Relaxed structures from a DFT study of CHCHCHCHC adsorbed on Al/Ir-terminated IrAl(110)

They can include metastable forms and reference structures, such as a clean host or a free molecule. Learned potentials proposed many of the starting structures, and made any amorphous part.

A slab (Al32C5H4Ir32), relaxed in rev-vdW-DF2 with the first 32 atoms held:
73
Lattice="10.4141 0 0 -3.4714 9.8185 0 0 0 25" pbc="T T F"
Ir 0.868 1.227 6
Al 3.471 1.227 6
Ir 6.075 1.227 6
Al 8.678 1.227 6
Al 0 3.682 6
Ir 2.603 3.682 6
Al 5.207 3.682 6
Ir 7.81 3.682 6
Ir -0.868 6.136 6
Al 1.736 6.136 6
Ir 4.339 6.136 6
Al 6.943 6.136 6
Al -1.736 8.591 6
Ir 0.868 8.591 6
Al 3.471 8.591 6
Ir 6.075 8.591 6
Al 0 0 8.126
Ir 2.603 0 8.126
Al 5.207 0 8.126
Ir 7.81 0 8.126
Ir -0.868 2.455 8.126
Al 1.736 2.455 8.126
Ir 4.339 2.455 8.126
Al 6.943 2.455 8.126
Al -1.736 4.909 8.126
Ir 0.868 4.909 8.126
Al 3.471 4.909 8.126
Ir 6.075 4.909 8.126
Ir -2.603 7.364 8.126
Al 0 7.364 8.126
Ir 2.603 7.364 8.126
Al 5.207 7.364 8.126
Ir 0.89 1.21 10.201
Ir 6.048 1.237 10.221
Ir 2.649 3.663 10.222
Ir 7.794 3.695 10.236
Al 1.733 6.132 10.249
Ir -0.875 6.159 10.214
Ir 0.863 8.595 10.204
Ir 6.105 8.557 10.219
Al 3.471 1.211 10.303
Al 8.692 1.212 10.251
Al 0.016 3.675 10.255
Al 5.221 3.681 10.25
Ir 4.385 6.108 10.251
Al 6.96 6.126 10.255
Al -1.722 8.591 10.275
Al 3.466 8.591 10.256
Ir -0.793 2.396 12.264
Ir 0.901 4.876 12.259
Ir 2.588 7.344 12.256
Ir -0.875 9.766 12.312
Ir 4.369 9.808 12.257
Ir 4.462 2.484 12.359
Ir 7.787 7.191 12.38
Al 1.778 2.431 12.479
Al 7.104 2.368 12.477
Al -1.596 4.799 12.509
Ir 6.208 4.788 12.519
Al 3.395 4.955 12.493
Al 0 7.315 12.537
Al 5.095 7.444 12.483
Al 1.756 9.778 12.487
Al 6.954 9.751 12.521
C 6.531 6.41 13.747
C 4.905 4.031 13.92
H 4.85 2.856 14.161
C 5.865 6.718 14.929
C 4.41 4.691 15.068
H 6.122 7.66 15.427
C 4.864 5.925 15.537
H 3.664 4.169 15.677
H 4.41 6.311 16.452

A slab (Al32C5H4Ir32), relaxed in rev-vdW-DF2 with the first 32 atoms held:
73
Lattice="10.4141 0 0 -3.4714 9.8185 0 0 0 25" pbc="T T F"
Ir 0.868 1.227 6
Al 3.471 1.227 6
Ir 6.075 1.227 6
Al 8.678 1.227 6
Al 0 3.682 6
Ir 2.603 3.682 6
Al 5.207 3.682 6
Ir 7.81 3.682 6
Ir -0.868 6.136 6
Al 1.736 6.136 6
Ir 4.339 6.136 6
Al 6.943 6.136 6
Al -1.736 8.591 6
Ir 0.868 8.591 6
Al 3.471 8.591 6
Ir 6.075 8.591 6
Al 0 0 8.126
Ir 2.603 0 8.126
Al 5.207 0 8.126
Ir 7.81 0 8.126
Ir -0.868 2.455 8.126
Al 1.736 2.455 8.126
Ir 4.339 2.455 8.126
Al 6.943 2.455 8.126
Al -1.736 4.909 8.126
Ir 0.868 4.909 8.126
Al 3.471 4.909 8.126
Ir 6.075 4.909 8.126
Ir -2.603 7.364 8.126
Al 0 7.364 8.126
Ir 2.603 7.364 8.126
Al 5.207 7.364 8.126
Al 3.467 1.221 10.232
Ir 6.098 1.221 10.245
Ir 0.853 1.251 10.214
Ir 2.567 3.71 10.204
Ir -0.822 6.118 10.213
Al 6.959 6.132 10.241
Ir 4.329 6.15 10.192
Ir 0.886 8.585 10.2
Ir 6.054 8.581 10.2
Al 8.67 1.197 10.279
Ir 7.835 3.636 10.252
Al 0.001 3.687 10.286
Al 5.196 3.692 10.264
Al 1.742 6.146 10.314
Al -1.726 8.586 10.261
Al 3.472 8.597 10.265
Ir 4.23 2.45 12.232
Ir 2.622 0.009 12.257
Ir 6.064 4.997 12.259
Ir -2.584 7.341 12.256
Ir 2.653 7.418 12.295
Ir -0.806 2.388 12.363
Ir 0.784 4.872 12.414
Al 3.479 4.934 12.41
Al 8.642 4.923 12.448
Al -3.379 9.726 12.436
Ir 4.469 9.807 12.413
Al 5.209 0.024 12.487
Al 0.018 7.374 12.508
Al 1.768 2.442 12.631
Al 6.645 2.6 12.567
Al 5.247 7.401 12.599
C 7.93 1.616 13.643
C 1.251 4.129 14.297
C -0.131 1.995 14.445
C 8.876 2.362 14.411
H 0.078 0.94 14.69
C 0.887 2.959 14.924
H 8.573 3.3 14.896
H 1.971 4.717 14.884
H 1.357 2.714 15.886

A slab (Al32C5H4Ir32), relaxed in rev-vdW-DF2 with the first 32 atoms held:
73
Lattice="10.4141 0 0 -3.4714 9.8185 0 0 0 25" pbc="T T F"
Ir 0.868 1.227 6
Al 3.471 1.227 6
Ir 6.075 1.227 6
Al 8.678 1.227 6
Al 0 3.682 6
Ir 2.603 3.682 6
Al 5.207 3.682 6
Ir 7.81 3.682 6
Ir -0.868 6.136 6
Al 1.736 6.136 6
Ir 4.339 6.136 6
Al 6.943 6.136 6
Al -1.736 8.591 6
Ir 0.868 8.591 6
Al 3.471 8.591 6
Ir 6.075 8.591 6
Al 0 0 8.126
Ir 2.603 0 8.126
Al 5.207 0 8.126
Ir 7.81 0 8.126
Ir -0.868 2.455 8.126
Al 1.736 2.455 8.126
Ir 4.339 2.455 8.126
Al 6.943 2.455 8.126
Al -1.736 4.909 8.126
Ir 0.868 4.909 8.126
Al 3.471 4.909 8.126
Ir 6.075 4.909 8.126
Ir -2.603 7.364 8.126
Al 0 7.364 8.126
Ir 2.603 7.364 8.126
Al 5.207 7.364 8.126
Ir 0.881 1.217 10.204
Ir 6.051 1.259 10.218
Al 0.006 3.684 10.245
Ir 2.617 3.658 10.215
Ir 7.778 3.698 10.249
Ir 4.354 6.131 10.221
Ir -0.901 6.152 10.206
Ir 0.845 8.609 10.204
Al 3.455 8.604 10.249
Ir 6.106 8.58 10.207
Al 3.466 1.229 10.302
Al 8.69 1.216 10.255
Al 5.196 3.694 10.255
Al 1.721 6.144 10.26
Al 6.937 6.133 10.283
Al -1.734 8.598 10.284
Ir -0.825 2.451 12.249
Ir 7.785 -0.001 12.252
Ir 0.837 4.924 12.257
Ir 2.521 7.423 12.27
Ir -0.896 9.81 12.312
Ir 4.381 2.649 12.384
Ir 7.697 7.259 12.404
Al 5.186 0.075 12.509
Al 7.074 2.365 12.483
Al 1.76 2.48 12.526
Al -1.68 4.86 12.514
Al 3.337 5.024 12.52
Ir 5.922 5.042 12.49
Al -0.071 7.348 12.524
Al 5.065 7.453 12.456
Al 6.916 9.798 12.525
C 5.7 3.413 13.729
C 6.954 6.078 14.047
H 6.359 6.753 14.691
C 6.531 3.093 14.783
C 7.827 5.251 14.897
C 7.609 3.939 15.247
H 6.388 2.146 15.317
H -1.779 5.772 15.425
H 8.308 3.485 15.955

A slab (Al32C5H4Ir32), relaxed in rev-vdW-DF2 with the first 32 atoms held:
73
Lattice="10.4141 0 0 -3.4714 9.8185 0 0 0 25" pbc="T T F"
Ir 0.868 1.227 6
Al 3.471 1.227 6
Ir 6.075 1.227 6
Al 8.678 1.227 6
Al 0 3.682 6
Ir 2.603 3.682 6
Al 5.207 3.682 6
Ir 7.81 3.682 6
Ir -0.868 6.136 6
Al 1.736 6.136 6
Ir 4.339 6.136 6
Al 6.943 6.136 6
Al -1.736 8.591 6
Ir 0.868 8.591 6
Al 3.471 8.591 6
Ir 6.075 8.591 6
Al 0 0 8.126
Ir 2.603 0 8.126
Al 5.207 0 8.126
Ir 7.81 0 8.126
Ir -0.868 2.455 8.126
Al 1.736 2.455 8.126
Ir 4.339 2.455 8.126
Al 6.943 2.455 8.126
Al -1.736 4.909 8.126
Ir 0.868 4.909 8.126
Al 3.471 4.909 8.126
Ir 6.075 4.909 8.126
Ir -2.603 7.364 8.126
Al 0 7.364 8.126
Ir 2.603 7.364 8.126
Al 5.207 7.364 8.126
Al 3.451 1.236 10.232
Ir 6.058 1.206 10.192
Ir 2.593 3.691 10.202
Ir 7.822 3.688 10.225
Ir -0.858 6.133 10.194
Ir 4.368 6.115 10.218
Ir 0.871 8.589 10.193
Al 3.469 8.574 10.25
Ir 6.071 8.612 10.239
Al 8.65 1.212 10.266
Ir 0.801 1.257 10.266
Al -0.001 3.699 10.296
Al 5.196 3.692 10.295
Al 1.744 6.144 10.262
Al 6.941 6.137 10.262
Al -1.722 8.612 10.264
Ir -2.565 7.359 12.234
Ir 2.674 0.049 12.265
Ir 4.267 2.437 12.271
Al 6.767 2.511 12.337
Ir 0.891 4.954 12.291
Ir 2.602 7.385 12.27
Ir 7.737 0.081 12.354
Ir 9.378 2.479 12.388
Ir 6.076 5.02 12.403
Al 1.692 2.479 12.465
Al 3.488 4.931 12.528
Al -1.667 4.985 12.529
Al 0.021 7.413 12.518
Al 5.184 7.432 12.452
Al 5.212 0.008 12.589
Al -3.228 9.672 12.671
C 9.224 0.669 13.678
C 7.134 5.044 14.205
H 7.189 2.24 14.297
C 8.164 2.786 14.287
C 9.261 1.862 14.471
H 7.052 5.992 14.749
C 8.015 4.159 14.785
H -0.32 2.096 15.142
H 8.579 4.444 15.683

A slab (Al32C5H4Ir32), relaxed in rev-vdW-DF2 with the first 32 atoms held:
73
Lattice="10.4141 0 0 -3.4714 9.8185 0 0 0 25" pbc="T T F"
Ir 0.868 1.227 6
Al 3.471 1.227 6
Ir 6.075 1.227 6
Al 8.678 1.227 6
Al 0 3.682 6
Ir 2.603 3.682 6
Al 5.207 3.682 6
Ir 7.81 3.682 6
Ir -0.868 6.136 6
Al 1.736 6.136 6
Ir 4.339 6.136 6
Al 6.943 6.136 6
Al -1.736 8.591 6
Ir 0.868 8.591 6
Al 3.471 8.591 6
Ir 6.075 8.591 6
Al 0 0 8.126
Ir 2.603 0 8.126
Al 5.207 0 8.126
Ir 7.81 0 8.126
Ir -0.868 2.455 8.126
Al 1.736 2.455 8.126
Ir 4.339 2.455 8.126
Al 6.943 2.455 8.126
Al -1.736 4.909 8.126
Ir 0.868 4.909 8.126
Al 3.471 4.909 8.126
Ir 6.075 4.909 8.126
Ir -2.603 7.364 8.126
Al 0 7.364 8.126
Ir 2.603 7.364 8.126
Al 5.207 7.364 8.126
Ir 6.066 1.209 10.191
Ir 2.6 3.686 10.203
Ir 7.842 3.66 10.194
Ir 4.387 6.103 10.238
Ir -0.854 6.151 10.191
Ir 0.873 8.588 10.203
Ir 6.07 8.593 10.203
Al 3.454 1.218 10.254
Al 8.656 1.234 10.309
Ir 0.803 1.273 10.268
Al -0.014 3.701 10.309
Al 5.218 3.668 10.285
Al 1.76 6.147 10.254
Al 6.96 6.131 10.285
Al -1.733 8.611 10.255
Al 3.469 8.564 10.254
Ir 2.564 0.029 12.268
Ir 4.288 2.421 12.268
Ir 6.203 4.819 12.317
Ir 0.938 4.971 12.273
Ir 2.634 7.342 12.285
Ir -2.589 7.422 12.268
Ir 4.305 9.732 12.273
Al 6.778 2.251 12.449
Al -1.6 5.132 12.448
Al 1.729 2.498 12.456
Ir 9.389 2.566 12.476
Al 3.553 4.904 12.534
Al 5.238 7.289 12.534
Al 6.9 9.809 12.456
Al 0.03 7.433 12.554
Al 1.681 9.767 12.554
C 7.791 3.695 13.522
C -0.232 2.003 14.273
H 0.67 1.365 14.376
C 7.715 3.747 14.93
H 6.89 4.331 15.352
C -0.719 2.346 15.528
C 8.575 3.137 15.836
H -0.166 1.953 16.389
H 8.355 3.288 16.895
